Relaxed structures: F-43m TiNiSn(110) on F-43m BAs(110)

2 cells of TiNiSn(110) on 3 of BAs(110), with [001] along [1-1-2]; the film is strained by −0.7% and −0.7% in the plane and +0.6% along its normal. The learned potential PET-MAD placed the film on the substrate, for up to three pairs of terminations. DFT then relaxed up to 6 Å on each side of the interface, with the rest of the substrate held and the rest of the film rigid, and the same atoms of each slab alone.

The interface (42 As, 42 B, 22 Ni, 22 Sn and 22 Ti atoms), relaxed in r2SCAN+rVV10:
150
Lattice="3.3803 4.7805 0 -6.7606 4.7805 0 0 0 60.48" pbc="T T F"
As -0.003 1.116 7.667
As -3.384 5.897 7.667
As -0.003 5.897 7.667
B -1.693 2.119 8.194
B -5.073 6.899 8.194
B -1.693 6.899 8.194
As -5.071 3.611 9.509
As -1.69 3.611 9.509
As 1.69 3.611 9.509
B -3.381 4.776 9.493
B -0.001 4.776 9.493
B -3.381 9.556 9.493
As 0.003 1.188 11.195
B -1.688 2.383 11.212
As -3.378 5.969 11.195
As 0.003 5.969 11.195
B -5.068 7.164 11.212
B -1.688 7.164 11.212
B 0 0 12.887
As -5.07 3.585 12.887
As -1.69 3.585 12.887
As 1.69 3.585 12.887
B -3.38 4.78 12.887
B 0 4.78 12.887
As 0 1.195 14.577
B -1.69 2.39 14.577
B 1.69 2.39 14.577
As -3.38 5.976 14.577
As 0 5.976 14.577
B -1.69 7.171 14.577
B 0 0 16.267
As -5.07 3.585 16.267
As -1.69 3.585 16.267
As 1.69 3.585 16.267
B -3.38 4.78 16.267
B 0 4.78 16.267
As 0 1.195 17.957
B -1.69 2.39 17.957
B 1.69 2.39 17.957
As -3.38 5.976 17.957
As 0 5.976 17.957
B -1.69 7.171 17.957
B 0 0 19.648
As -5.07 3.585 19.648
As -1.69 3.585 19.648
As 1.69 3.585 19.648
B -3.38 4.78 19.648
B 0 4.78 19.648
As 0 1.195 21.338
B -1.69 2.39 21.338
B 1.69 2.39 21.338
As -3.38 5.976 21.338
As 0 5.976 21.338
B -1.69 7.171 21.338
B 0 0 23.028
As -5.07 3.585 23.028
As -1.69 3.585 23.028
As 1.69 3.585 23.028
B -3.38 4.78 23.028
B 0 4.78 23.028
As 0 1.195 24.718
B -1.69 2.39 24.718
B 1.69 2.39 24.718
As -3.38 5.976 24.718
As 0 5.976 24.718
B -1.69 7.171 24.718
As -5.069 3.591 26.4
As -1.681 3.587 26.397
As 1.689 3.591 26.384
B -6.752 4.775 26.412
B -3.383 4.788 26.424
B 0.007 4.78 26.404
As 0.034 1.161 28.134
B -1.664 2.335 28.057
B 1.689 2.4 28.059
As -3.387 6.002 28.122
As -0.008 6.012 28.072
B -1.694 7.184 28.07
As -1.69 3.66 29.61
As 1.64 3.705 29.635
B -6.676 4.736 29.844
B -0.048 4.918 29.798
B -3.387 4.892 29.876
As -1.601 8.229 29.857
Ni 0.056 3.597 31.454
Ti -1.051 6.12 31.568
Ti -3.92 8.102 31.741
Sn 0.771 1.156 31.772
Ni -3.399 5.784 31.771
Sn -2.373 3.52 32.147
Sn 0.8 4.551 33.712
Ti -4.324 4.607 33.852
Sn -2.548 6.932 33.928
Ni -0.028 6.934 33.884
Ni -3.39 9.357 33.872
Ti -0.824 2.11 33.966
Ni 0.002 3.388 35.922
Ti -0.831 5.75 35.947
Ti -4.262 8.172 35.937
Sn -2.557 3.377 35.953
Sn -5.924 5.757 35.991
Ni -3.402 5.762 35.971
Ti -0.861 2.175 38.045
Ti -4.241 4.565 38.045
Sn 0.826 4.558 38.045
Sn -2.554 6.948 38.045
Ni -0.013 6.958 38.045
Ni -3.394 9.348 38.045
Sn -2.554 3.363 40.141
Ni -0.013 3.373 40.141
Sn -5.934 5.753 40.141
Ni -3.394 5.763 40.141
Ti -0.861 5.76 40.141
Ti -4.241 8.151 40.141
Ti -0.861 2.175 42.237
Ti -4.241 4.565 42.237
Sn 0.826 4.558 42.237
Sn -2.554 6.948 42.237
Ni -0.013 6.958 42.237
Ni -3.394 9.348 42.237
Sn -2.554 3.363 44.333
Ni -0.013 3.373 44.334
Sn -5.934 5.753 44.333
Ni -3.394 5.763 44.334
Ti -0.861 5.76 44.334
Ti -4.241 8.151 44.334
Ti -0.861 2.175 46.43
Ti -4.241 4.565 46.43
Sn 0.826 4.558 46.429
Sn -2.554 6.948 46.429
Ni -0.013 6.958 46.43
Ni -3.394 9.348 46.43
Sn -2.553 3.365 48.525
Ni -0.013 3.371 48.506
Sn -5.934 5.755 48.525
Ni -3.393 5.761 48.506
Ti -0.859 5.763 48.503
Ti -4.239 8.153 48.503
Ti -0.862 2.174 50.645
Ti -4.242 4.564 50.645
Sn 0.832 4.568 50.572
Sn -2.548 6.958 50.572
Ni -0.019 6.951 50.611
Ni -3.399 9.341 50.611
Ni -0.053 3.316 52.574
Ni -3.434 5.707 52.574
Ti -0.918 5.681 52.562
Ti -4.298 8.071 52.562
Sn -2.604 3.292 52.858
Sn -5.984 5.683 52.858

The strained slab of F-43m TiNiSn(110) alone (22 Ni, 22 Sn and 22 Ti atoms), relaxed in r2SCAN+rVV10:
66
Lattice="3.3803 4.7805 0 -6.7606 4.7805 0 0 0 34.56" pbc="T T F"
Sn -2.601 3.27 6.628
Sn -5.981 5.66 6.628
Ni -0.009 3.349 6.959
Ni -3.39 5.739 6.959
Ti -0.892 5.686 6.955
Ti -4.272 8.077 6.955
Ti -0.824 2.198 8.855
Ti -4.204 4.588 8.855
Ni -0.004 6.942 8.887
Ni -3.384 9.333 8.887
Sn 0.867 4.588 8.958
Sn -2.514 6.978 8.958
Sn -2.536 3.363 10.981
Ni 0.009 3.376 11.01
Sn -5.916 5.753 10.981
Ni -3.371 5.766 11.01
Ti -0.844 5.755 11.008
Ti -4.224 8.145 11.008
Ti -0.836 2.182 13.087
Ti -4.216 4.572 13.087
Sn 0.851 4.565 13.087
Sn -2.529 6.955 13.087
Ni 0.012 6.965 13.087
Ni -3.369 9.355 13.087
Sn -2.529 3.37 15.183
Ni 0.012 3.38 15.184
Sn -5.909 5.76 15.183
Ni -3.369 5.77 15.184
Ti -0.836 5.767 15.184
Ti -4.216 8.158 15.184
Ti -0.836 2.182 17.28
Ti -4.216 4.572 17.28
Sn 0.851 4.565 17.279
Sn -2.529 6.955 17.279
Ni 0.012 6.965 17.28
Ni -3.369 9.355 17.28
Sn -2.529 3.37 19.375
Ni 0.012 3.38 19.376
Sn -5.909 5.76 19.375
Ni -3.369 5.77 19.376
Ti -0.836 5.767 19.376
Ti -4.216 8.158 19.376
Ti -0.836 2.182 21.472
Ti -4.216 4.572 21.472
Sn 0.851 4.565 21.471
Sn -2.529 6.955 21.471
Ni 0.012 6.965 21.472
Ni -3.369 9.355 21.472
Ni 0.012 3.378 23.548
Ni -3.369 5.768 23.548
Ti -0.834 5.769 23.545
Ti -4.215 8.16 23.545
Sn -2.528 3.372 23.567
Sn -5.909 5.762 23.567
Sn 0.857 4.575 25.614
Sn -2.523 6.965 25.614
Ti -0.837 2.18 25.687
Ti -4.217 4.571 25.687
Ni 0.006 6.958 25.653
Ni -3.374 9.348 25.653
Ni -0.028 3.323 27.616
Ni -3.409 5.713 27.616
Ti -0.893 5.688 27.604
Ti -4.274 8.078 27.604
Sn -2.579 3.299 27.9
Sn -5.96 5.69 27.9
